Relaxed surfaces of KSi2As2 (Immm)

Miller indices refer to the conventional cell with roughly a = 14.8 Å, b = 18.9 Å, c = 3.7 Å. A slab's termination, or an adsorbate's site, needn't be the most stable one. Unless it was free, the lattice is the bulk crystal's, which may come from another functional.

A (211) slab (32 As, 16 K and 32 Si atoms), relaxed in r2SCAN+rVV10 with the first 28 atoms held:
80
Lattice="12.4823 0 0 2.0298 13.3546 0 0 0 28.5355" pbc="T T F"
K 1.844 11.611 11.921
As 9.723 0.645 12.388
Si 8.61 4.324 12.47
As 8.179 8.169 12.582
As 1.1 1.3 12.705
Si 13.151 5.146 12.817
As 12.038 8.824 12.899
K 9.465 11.213 13.366
Si 10.071 2.735 13.482
Si 1.85 8.435 13.465
As 6.034 0.941 13.69
Si 12.41 3.073 13.702
As 6.851 4.764 14.018
K 3.497 3.135 14.259
K 5.248 7.912 14.277
As 1.894 6.283 14.517
Si 8.817 7.975 14.833
As 2.711 10.106 14.846
Si 6.895 2.613 15.071
Si 11.156 8.312 15.054
K 13.792 13.189 15.169
As 9.189 2.224 15.637
Si 8.076 5.902 15.719
As 7.645 9.747 15.831
As 0.566 2.878 15.953
Si 12.617 6.724 16.065
As 11.504 10.402 16.147
K 8.931 12.791 16.615
As 1.785 4.573 7.573
K 6.462 4.781 7.593
Si 9.915 4.829 8.179
As 3.375 6.362 8.199
K 2.368 9.71 8.388
Si 8.719 0.623 8.618
Si 12.199 5.147 8.755
As 2.646 13.182 8.757
As 12.745 12.557 9.119
Si 9.217 2.852 9.279
As 8.736 6.536 9.329
Si 1.2 3.655 9.747
As 12.586 7.273 9.684
K 10.069 9.604 9.854
As 9.131 12.965 9.989
Si 2.366 6.796 10.265
Si 10.624 1.24 10.357
Si 0.474 1.534 10.4
As 7.389 3.228 10.749
K 4.053 1.373 10.772
K 5.754 6.284 11.009
As 2.498 4.709 11.396
Si 9.351 6.397 11.59
As 3.254 8.541 11.559
Si 7.464 1.096 11.804
Si 11.689 6.736 11.804
Si 9.538 4.311 16.731
Si 13.763 9.952 16.732
Si 11.876 4.65 16.945
As 5.491 2.506 16.977
As 6.247 6.339 17.14
K 2.991 4.764 17.527
As 1.356 7.82 17.786
K 4.692 9.675 17.764
Si 8.271 9.513 18.136
Si 10.603 9.807 18.179
Si 6.379 4.252 18.27
As 14.126 11.437 18.546
K 11.158 1.444 18.682
Si 7.545 7.393 18.789
As 8.641 3.775 18.852
As 12.491 4.512 19.207
Si 12.01 8.195 19.257
As 10.512 11.845 19.417
Si 9.029 5.9 19.78
As 8.128 11.22 19.778
Si 12.508 10.425 19.918
K 6.376 1.337 20.148
As 5.37 4.685 20.337
Si 11.312 6.219 20.356
K 2.283 6.267 20.942
As 6.96 6.474 20.963

A (161) slab (40 As, 20 K and 40 Si atoms), relaxed in r2SCAN+rVV10 with the first 40 atoms held:
100
Lattice="15.3551 0 0 -5.4588 14.7585 0 0 0 27.6805" pbc="T T F"
Si 11.572 0.859 11.491
As 13.574 2.051 11.612
K -1.618 5.441 11.832
Si 1.078 9.813 11.84
As 4.4 1.421 12.026
Si 8.122 0.367 12.187
As 9.707 2.146 12.266
As -4.308 11.933 12.43
K 6.151 10.121 12.592
Si 3.851 13.093 12.559
K 1.149 0.707 12.699
Si -2.01 12.494 12.732
As 6.149 13.653 12.861
As -2.408 8.682 13.025
Si -0.822 10.461 13.104
As 2.899 9.407 13.265
Si 6.221 1.015 13.451
K 8.917 5.387 13.459
As 9.08 8.777 13.68
Si 11.082 9.969 13.8
Si 13.743 2.564 13.881
As 0.389 3.756 14.001
K 0.552 7.147 14.222
Si 3.249 11.519 14.23
As 6.57 3.126 14.415
Si 10.292 2.073 14.576
As 11.877 3.852 14.656
As -2.138 13.639 14.819
Si 11.48 0.04 14.949
K 8.321 11.827 14.982
K 3.319 2.413 15.088
Si 0.16 14.199 15.122
As 13.778 0.6 15.251
As -0.238 10.388 15.414
Si 1.348 12.167 15.494
As 5.069 11.113 15.655
Si 8.391 2.72 15.84
K 11.087 7.092 15.849
As 11.251 10.483 16.069
Si -2.103 11.675 16.189
K 10.576 9.626 7.004
As 9.277 6.357 7.362
As -2.232 7.237 7.68
As 5.992 4.648 8.12
As 0.841 11.905 8.229
K 9.375 3.127 8.258
K 4.509 1.814 8.427
Si 11.101 6.775 8.631
Si 7.483 6.068 8.874
Si -1.129 10.813 8.89
As 11.395 0.414 9.17
Si -2.951 12.044 9.157
Si -1.238 8.515 9.439
As -3.165 14.324 9.465
K 3.968 7.171 9.578
Si 4.066 14.072 9.737
As 8.818 10.166 9.837
As 7.512 0.515 9.853
Si 0.548 13.46 10.051
K 8.75 13.521 10.269
Si 10.99 10.698 10.406
Si 1.725 11.527 10.43
As 4.056 11.858 10.483
As 0.709 7.824 10.604
Si -3.077 8.766 10.821
As 10.846 6.911 10.935
As 7.074 6.991 10.959
Si -1.451 14.075 11.061
K 6.521 3.742 11.225
Si 8.94 8.359 11.318
Si 0.529 4.175 16.363
K 2.948 8.792 16.456
Si 5.462 13.217 16.62
As 2.396 5.543 16.721
As -1.377 5.623 16.746
Si 12.547 3.767 16.859
As 8.761 4.709 17.076
As 5.413 0.676 17.197
Si 7.745 1.007 17.25
Si 13.835 1.836 17.275
K -4.739 13.772 17.412
Si 3.463 13.832 17.63
As 0.652 2.368 17.843
As 1.958 12.018 17.828
Si -0.056 13.22 17.943
K 5.502 5.363 18.102
Si 10.708 4.018 18.242
As 7.175 12.968 18.215
Si 12.421 0.49 18.524
As -1.925 12.12 18.51
Si 10.599 1.721 18.79
Si 1.986 6.466 18.807
Si -1.632 5.759 19.05
K 4.961 10.72 19.254
K 0.094 9.407 19.422
As 8.629 0.629 19.452
As 3.478 7.886 19.561
As 11.702 5.297 20.001
As 0.192 6.177 20.318
K 14.248 2.907 20.676

A (301) slab (32 As, 16 K and 32 Si atoms), relaxed in r2SCAN+rVV10:
80
Lattice="13.5079 0 0 -0.3956 13.5021 0 0 0 27.4361" pbc="T T F"
As 2.744 11.958 8.324
Si 11.75 12.21 8.339
Si 11.177 3.231 8.362
As 10.222 10.529 8.408
Si 11.422 0.894 8.698
As 13.263 4.058 8.656
Si 0.362 11.545 8.882
K 6.198 2.67 9.045
K 2.391 6.334 9.015
As 9.204 4.165 9.083
As 3.772 9.87 9.06
K 7.022 11.132 9.121
K 11.104 7.18 9.163
As 9.315 0.462 9.674
As 0.216 9.352 9.694
Si 12.936 2.175 10.064
As 3.168 3.203 10.154
Si 1.682 12.876 10.281
Si 1.678 1.659 10.824
Si 9.371 2.543 10.815
Si 2.288 9.539 10.846
Si 10.251 10.542 10.788
As 8.675 8.873 11.275
Si 12.404 9.939 11.576
Si 9.573 12.687 11.558
As 11.501 2.71 11.936
K 0.899 4.738 12.097
As 2.365 11.555 12.099
K 4.7 1.055 12.222
As 7.55 2.853 12.241
As 2.628 7.653 12.179
K 5.463 9.543 12.209
K 9.423 5.697 12.283
As 7.431 12.464 12.55
As 12.232 7.786 12.582
Si 11.295 0.579 12.975
Si 0.208 11.317 13.037
As 1.522 1.587 13.195
Si 8.742 8.969 13.641
Si 7.837 1.056 13.734
Si 0.835 7.874 13.702
Si 13.042 13.463 13.795
As 7.15 7.343 14.241
Si 8.069 11.115 14.4
Si 10.885 8.351 14.461
As 9.948 1.144 14.854
As 0.845 9.968 14.886
K 12.757 3.233 15.153
As 1.122 6.077 15.195
K 3.972 7.875 15.214
K 2.813 12.889 15.227
As 6.044 1.277 15.258
K 7.773 4.192 15.339
As 5.912 10.877 15.337
As 10.679 6.219 15.5
Si 12.212 9.745 15.878
Si 9.38 12.493 15.86
As -0.003 0.057 16.161
Si 12.809 6.387 16.621
Si 6.994 7.271 16.612
Si 11.533 11.89 16.648
Si 5.988 12.893 16.59
Si 6.594 9.556 17.155
As 5.504 5.727 17.282
Si 9.244 6.755 17.372
As 8.061 13.08 17.742
As 12.865 8.468 17.762
K 11.076 1.75 18.273
K 1.254 11.3 18.315
K 6.281 2.596 18.422
As 12.976 4.765 18.353
K 2.474 6.26 18.391
As 4.504 12.562 18.376
Si 7.914 10.887 18.554
Si 10.758 8.036 18.738
As 8.917 4.872 18.78
As 11.563 11.903 19.028
Si 11.003 5.699 19.074
Si 10.034 10.222 19.097
As 5.532 10.474 19.112

A (101) slab (24 As, 12 K and 24 Si atoms), relaxed in r2SCAN+rVV10:
60
Lattice="12.4823 0 0 -2.5637 12.2162 0 0 0 26.2136" pbc="T T F"
As 1.626 2.941 8.037
Si 9.879 2.321 8.223
As 0.415 10.506 8.218
K 5.035 10.251 8.256
As -0.661 3.814 8.362
K 9.547 6.76 8.381
Si 8.499 10.315 8.8
As 8.173 3.588 9.237
As 1.975 8.932 9.308
Si 10.385 0.32 9.385
Si -1.691 10.188 9.453
Si 1.496 1.869 10.114
Si -0.276 11.894 10.1
Si 11.653 2.235 10.151
K 1.375 5.641 10.347
As 7.352 8.869 10.324
K 5.097 1.973 10.358
As 8.524 0.246 10.845
As -1.293 8.377 10.905
Si 8.493 2.579 11.35
Si 0.953 9.009 11.419
K 4.357 9.548 11.914
As 10.672 3.265 11.991
K 8.53 6.059 11.998
As 1.017 11.316 11.968
As 2.15 2.797 12.201
Si 7.865 9.562 12.534
Si 10.227 9.446 12.772
Si 7.147 11.805 12.808
As 6.972 3.19 13.047
As 1.878 7.711 13.167
Si 11.106 1.455 13.441
Si -0.86 11.312 13.406
Si 0.986 1.339 13.68
As 6.7 8.104 14.012
K 0.321 4.842 14.216
As 10.661 7.636 14.222
As 5.271 11.802 14.245
K 4.494 1.353 14.299
Si 7.898 1.892 14.795
Si 0.358 8.322 14.863
As 10.144 2.524 15.309
As 0.327 10.655 15.369
As 1.499 2.032 15.89
K 7.476 5.26 15.867
K 3.754 8.928 15.855
Si 9.68 8.666 16.062
Si 7.355 9.032 16.099
Si 6.563 11.223 16.114
Si 10.542 0.713 16.761
Si -1.534 10.581 16.829
As 6.875 1.969 16.905
As 0.678 7.313 16.977
Si 0.352 0.586 17.414
K -0.696 4.141 17.832
As 9.512 7.087 17.852
As 8.436 0.395 17.996
K 3.816 0.65 17.958
Si -1.029 8.58 17.991
As 7.225 7.96 18.176

A (211) slab (32 As, 16 K and 32 Si atoms), relaxed in r2SCAN+rVV10 with the first 29 atoms held:
80
Lattice="12.4823 0 0 2.0298 13.3546 0 0 0 28.3139" pbc="T T F"
Si 7.428 1.035 11.841
Si 11.69 6.734 11.824
K 1.844 11.611 11.939
As 9.723 0.645 12.407
Si 8.61 4.324 12.489
As 8.179 8.169 12.601
As 1.1 1.3 12.723
Si 13.151 5.146 12.835
As 12.038 8.824 12.917
K 9.465 11.213 13.385
Si 10.071 2.735 13.5
Si 1.85 8.435 13.483
As 6.034 0.941 13.708
Si 12.41 3.073 13.721
As 6.851 4.764 14.037
K 3.497 3.135 14.277
K 5.248 7.912 14.295
As 1.894 6.283 14.535
Si 8.817 7.975 14.852
As 2.711 10.106 14.864
Si 6.895 2.613 15.089
Si 11.156 8.312 15.072
K 13.792 13.189 15.188
As 9.189 2.224 15.655
Si 8.076 5.902 15.737
As 7.645 9.747 15.849
As 0.566 2.878 15.972
Si 12.617 6.724 16.084
As 11.504 10.402 16.166
K 6.566 4.998 7.441
As 1.747 4.436 7.677
Si 9.869 4.705 8.216
As 3.344 6.242 8.205
K 2.415 10.006 8.494
As 12.439 12.542 8.826
Si 12.118 5.047 8.856
Si 8.484 0.406 8.963
Si 9.182 2.651 9.307
As 8.75 6.49 9.337
As 3.867 12.931 9.532
K 4.141 1.98 9.704
As 12.555 7.217 9.676
K 10.133 9.699 9.83
Si 1.103 3.555 9.851
Si 10.723 1.038 10.242
As 8.678 12.937 10.179
Si 2.34 6.75 10.264
Si 0.66 1.285 10.427
As 7.405 3.185 10.793
K 5.746 6.229 11.021
As 2.476 4.675 11.413
Si 9.355 6.393 11.606
As 3.236 8.51 11.56
K 5.664 12.33 12.301
K 8.905 12.82 16.643
Si 9.543 4.313 16.735
Si 13.763 9.963 16.74
Si 11.875 4.646 16.947
As 5.483 2.51 16.998
As 6.236 6.32 17.15
K 2.998 4.824 17.85
As 1.413 7.824 17.759
K 4.608 9.541 17.943
Si 8.291 9.504 18.147
Si 10.616 9.81 18.207
Si 6.387 4.235 18.288
As 14.125 11.453 18.547
K 11.122 1.408 18.684
As 8.647 3.751 18.849
Si 7.48 7.407 18.804
As 12.488 4.463 19.225
Si 12.142 8.31 19.253
As 10.497 11.862 19.42
Si 11.211 6.269 19.744
Si 8.953 5.87 19.789
As 8.128 11.24 19.764
Si 12.569 10.524 20.046
K 6.377 1.332 20.218
As 5.437 4.647 20.383
As 6.907 6.5 20.969

A (031) slab (32 As, 16 K and 32 Si atoms), relaxed in r2SCAN+rVV10 with the first 30 atoms held:
80
Lattice="13.5079 0 0 -4.8358 12.6126 0 0 0 28.3824" pbc="T T F"
Si 11.295 0.075 11.989
Si 12.646 2.039 11.989
K 1.752 4.715 12.349
K 4.897 9.289 12.349
As -1.451 5.816 12.602
As 2.722 11.885 12.602
K 4.356 0.374 12.855
K 9.883 8.412 12.855
Si 6.97 3.049 13.215
Si 8.32 5.013 13.215
Si 4.891 5.925 13.424
As 4.851 3.639 14.137
As 7.011 6.781 14.137
As -3.317 11.569 14.084
Si 7.655 0.998 14.191
As -0.223 2.467 14.246
Si 10.481 5.108 14.191
As 6.288 11.938 14.246
As 3.109 7.15 14.298
Si 13.244 0.181 14.959
Si 9.815 1.093 15.167
Si 11.166 3.057 15.167
K 0.272 5.732 15.528
K 3.417 10.307 15.528
As 6.078 0.29 15.78
As 10.577 6.834 15.78
K 2.876 1.391 16.033
K 8.402 9.43 16.033
Si 5.489 4.067 16.394
Si 6.84 6.031 16.394
As 2.149 1.114 7.513
Si 6.079 11.16 7.838
As 6.737 4.683 7.981
As 8.762 3.295 8.163
Si -3.309 11.914 8.704
K 3.462 3.854 8.78
K 6.593 7.988 8.81
Si 7.897 12.248 8.973
Si 0.433 1.778 9.057
As -0.053 4.127 9.101
As 4.245 11.174 9.162
K 0.967 12.31 9.25
K -1.999 7.02 9.414
Si 8.409 2.138 10.268
Si 9.738 4.022 10.275
Si 6.425 4.895 10.282
As -2.108 10.708 10.306
Si 9.132 0.041 11.021
As 6.247 2.642 11.017
Si -1.515 4.046 10.967
As 8.474 5.854 11.026
As 7.738 10.992 11.002
As 4.61 6.164 11.077
As 1.313 1.543 11.259
Si -3.678 11.823 11.766
Si 3.469 6.896 16.617
As 3.314 4.563 17.123
As 8.689 12.555 17.306
As 9.661 0.252 17.356
Si 6.143 2.06 17.415
As 11.889 3.464 17.366
Si 9.003 6.065 17.362
As 5.562 7.727 17.381
Si 11.711 1.211 18.101
Si 8.398 2.084 18.107
Si 9.726 3.967 18.114
As 1.899 8.011 18.076
K 1.791 11.699 18.968
K -1.176 6.409 19.133
As 9.055 7.545 19.221
As 4.681 1.979 19.282
Si 4.194 4.328 19.326
Si 5.402 6.47 19.409
K 1.166 2.252 19.602
K 6.707 10.731 19.573
Si 3.1 6.805 19.678
As 9.373 2.811 20.219
As 11.399 1.423 20.401
Si 7.221 7.559 20.544
As 2.478 4.992 20.87

A (251) slab (40 As, 20 K and 40 Si atoms), relaxed in r2SCAN+rVV10:
100
Lattice="13.5079 0 0 -5.7119 15.9678 0 0 0 29.2973" pbc="T T F"
As 8.067 11.954 8.014
As -1.549 12.608 8.137
Si -3.277 11.241 8.539
Si 8.27 8.088 8.627
K 6.691 14.877 8.56
Si 7.008 10 8.794
Si 4.91 10.538 9.212
K 10.607 5.662 9.435
As -3.189 9.117 9.461
As 4.411 12.786 9.498
As 2.55 7.374 9.584
K 1.195 11.329 9.604
As 6.417 4.982 9.668
K 5.042 2.034 10.297
Si -1.866 13.342 10.337
Si 8.212 12.317 10.414
Si 7.41 6.985 10.528
As -4.016 14.355 10.607
As -0.069 14.765 10.644
As 4.279 5.505 10.688
Si 3.913 9.028 10.651
As -0.091 4.861 10.984
Si 5.986 12.806 11.24
K 0.245 1.613 11.314
Si 9.611 10.549 11.275
Si 1.416 6.402 11.377
Si 5.362 7.451 11.516
As -1.817 11.524 11.924
As 5.938 15.044 11.995
K -1.446 7.838 12.201
As 9.007 6.778 12.255
K 2.686 13.883 12.257
As 3.138 10.407 12.435
Si -0.423 15.52 12.821
K 6.747 4.417 13.031
Si 8.858 9.014 12.98
Si 5.305 11.305 12.958
Si -3.873 14.565 12.967
As 3.128 0.59 13.103
As 7.061 1.05 13.073
As 1.508 7.135 13.577
K 1.603 3.846 13.733
Si 6.688 9.548 13.828
Si -2.491 12.815 13.804
Si 7.468 15.05 13.788
As 5.381 7.564 13.862
Si 3.249 8.648 14.026
As -0.444 1.3 14.549
As -0.401 13.76 14.45
K 0.103 10.213 14.55
K 9.862 0.206 14.747
As -3.099 9.119 14.748
As 4.654 12.626 14.847
Si 6.716 1.77 15.271
As 4.584 2.854 15.435
Si 3.277 0.871 15.469
Si -3.215 11.336 15.509
Si 6.744 13.571 15.493
K 8.362 6.572 15.564
As 8.457 3.283 15.72
As 2.903 9.368 16.224
As 6.836 9.828 16.194
Si 1.107 1.405 16.317
K 3.218 6.001 16.267
Si 8.126 11.822 16.331
Si -1.052 15.081 16.339
Si 4.676 10.866 16.476
As 6.827 0.012 16.862
As 0.958 3.641 17.042
K 1.567 12.504 17.04
K 11.411 2.58 17.096
As -1.685 11.342 17.303
As 6.07 14.863 17.374
Si 4.603 2.968 17.781
Si 8.549 4.017 17.92
K 9.72 8.806 17.983
Si -5.358 15.838 18.022
Si -1.733 13.58 18.057
As 10.056 5.558 18.313
Si 6.052 1.39 18.647
As 5.686 4.914 18.61
As 4.322 11.621 18.653
As 8.269 12.031 18.69
Si 2.555 3.433 18.769
Si -3.959 14.07 18.884
K 4.923 8.385 19
Si 6.119 13.044 18.96
As 3.548 5.437 19.629
As 7.415 3.045 19.713
K 3.058 15.058 19.694
As -0.354 1.301 19.837
As -0.158 13.601 19.799
K -0.642 4.757 19.862
Si -0.657 15.848 20.085
Si 2.957 0.418 20.503
Si 1.695 2.331 20.671
K -2.438 11.51 20.738
Si 7.53 15.145 20.758
As 5.802 13.778 21.16
As -3.814 14.432 21.284

A (321) slab (32 As, 16 K and 32 Si atoms), relaxed in r2SCAN+rVV10 with the first 30 atoms held:
80
Lattice="12.4823 0 0 1.4959 15.282 0 0 0 26.8644" pbc="T T F"
Si 0.462 3.067 11.336
As 2.428 6.377 11.45
Si 9.351 8.097 11.399
Si 11.69 8.473 11.543
As 6.568 0.981 11.777
K 4.031 3.246 11.866
As 8.179 10.041 11.997
K 9.465 13.182 12.116
As 12.038 10.748 12.167
Si 8.61 6.259 12.705
Si 7.428 2.908 12.771
Si 1.85 10.488 12.803
Si 13.151 7.137 12.869
As 9.723 2.648 13.407
K 12.296 0.214 13.458
As 1.1 3.355 13.577
K 5.248 10.15 13.708
As 2.711 12.415 13.797
Si 10.071 4.923 14.031
As 6.851 7.019 14.124
Si 12.41 5.299 14.175
Si 8.817 10.33 14.238
As 1.894 8.61 14.288
Si 11.156 10.706 14.381
As 6.034 3.214 14.616
K 3.497 5.479 14.705
As 7.645 12.274 14.836
K 7.435 0.133 14.955
As 11.504 12.981 15.006
Si 8.076 8.492 15.544
K 2.461 10.601 7.472
As 2.664 13.889 7.514
As 1.744 5.459 7.848
K 6.527 5.441 7.877
As 3.378 7.301 8.068
As 8.554 2.327 8.376
Si 0.197 0.296 8.474
Si 10.234 0.489 8.563
Si 9.934 5.926 8.617
As 9.914 14.16 8.572
Si 12.194 6.369 8.85
K 5.576 15.134 8.878
K 10.043 10.832 9.049
As 8.688 7.823 9.148
As 12.589 8.62 9.345
Si 9.296 4.045 9.865
Si 2.366 8.216 9.978
Si 8.106 0.695 10.066
Si 1.088 5.001 10.143
As 1.39 1.134 10.333
K 1.557 13.088 10.631
K 5.741 7.798 10.845
As 10.305 0.458 10.927
As 3.27 10.162 10.926
As 7.43 4.75 11.233
Si 10.657 2.742 11.278
Si 6.922 5.136 15.637
Si 1.285 12.629 15.65
Si 12.584 9.358 15.707
As 9.189 4.822 16.232
K 11.619 2.466 16.525
As 12.992 5.568 16.472
Si 11.666 7.437 16.644
K 4.692 12.675 16.741
As 6.209 9.261 16.817
Si 9.393 7.089 16.879
As 1.764 14.539 16.975
Si 8.406 12.418 17.11
As 1.301 10.803 17.196
Si 10.71 12.733 17.157
K 3.034 7.83 17.633
As 5.859 5.579 17.721
As 10.611 15.058 17.904
Si 7.241 7.46 18.038
K 6.996 2.48 18.053
Si 7.736 10.403 18.171
Si 12.614 13.785 18.452
As 8.265 14.363 18.465
Si 12.05 11.533 18.735
As 8.408 8.801 19.617

A (321) slab (32 As, 16 K and 32 Si atoms), relaxed in r2SCAN+rVV10 with the first 30 atoms held:
80
Lattice="12.4823 0 0 1.4959 15.282 0 0 0 26.8644" pbc="T T F"
Si 0.462 3.067 11.336
As 2.428 6.377 11.45
Si 9.351 8.097 11.399
Si 11.69 8.473 11.543
As 6.568 0.981 11.777
K 4.031 3.246 11.866
As 8.179 10.041 11.997
K 9.465 13.182 12.116
As 12.038 10.748 12.167
Si 8.61 6.259 12.705
Si 7.428 2.908 12.771
Si 1.85 10.488 12.803
Si 13.151 7.137 12.869
As 9.723 2.648 13.407
K 12.296 0.214 13.458
As 1.1 3.355 13.577
K 5.248 10.15 13.708
As 2.711 12.415 13.797
Si 10.071 4.923 14.031
As 6.851 7.019 14.124
Si 12.41 5.299 14.175
Si 8.817 10.33 14.238
As 1.894 8.61 14.288
Si 11.156 10.706 14.381
As 6.034 3.214 14.616
K 3.497 5.479 14.705
As 7.645 12.274 14.836
K 7.435 0.133 14.955
As 11.504 12.981 15.006
Si 8.076 8.492 15.544
K 2.459 10.605 7.479
As 2.664 13.89 7.517
As 1.758 5.455 7.845
K 6.501 5.433 7.908
As 3.379 7.305 8.067
As 8.55 2.33 8.369
Si 0.196 0.303 8.467
Si 10.232 0.493 8.556
As 9.903 14.172 8.558
Si 9.959 5.942 8.719
Si 12.215 6.379 8.846
K 5.581 15.124 8.888
As 8.677 7.825 9.145
K 10.047 10.837 9.069
As 12.596 8.63 9.344
Si 9.284 4.033 9.878
Si 2.371 8.217 9.982
Si 8.103 0.698 10.064
Si 1.094 4.998 10.14
As 1.39 1.136 10.324
K 1.565 13.091 10.634
As 10.303 0.457 10.921
K 5.737 7.799 10.866
As 3.272 10.165 10.925
As 7.421 4.751 11.237
Si 10.658 2.737 11.28
Si 6.919 5.137 15.635
Si 12.582 9.363 15.703
Si 1.284 12.63 15.651
As 9.181 4.823 16.233
K 11.611 2.47 16.53
As 13 5.561 16.465
Si 11.619 7.4 16.463
As 6.195 9.254 16.802
K 4.687 12.653 16.76
Si 9.378 7.093 16.892
As 1.764 14.541 16.97
Si 8.404 12.405 17.112
As 1.304 10.804 17.2
Si 10.71 12.728 17.157
K 3.031 7.828 17.624
As 5.843 5.571 17.713
As 10.608 15.053 17.903
Si 7.212 7.463 18.047
K 6.995 2.479 18.056
Si 7.701 10.4 18.175
Si 12.616 13.787 18.452
As 8.263 14.359 18.458
Si 12.054 11.536 18.738
As 8.33 8.809 19.653
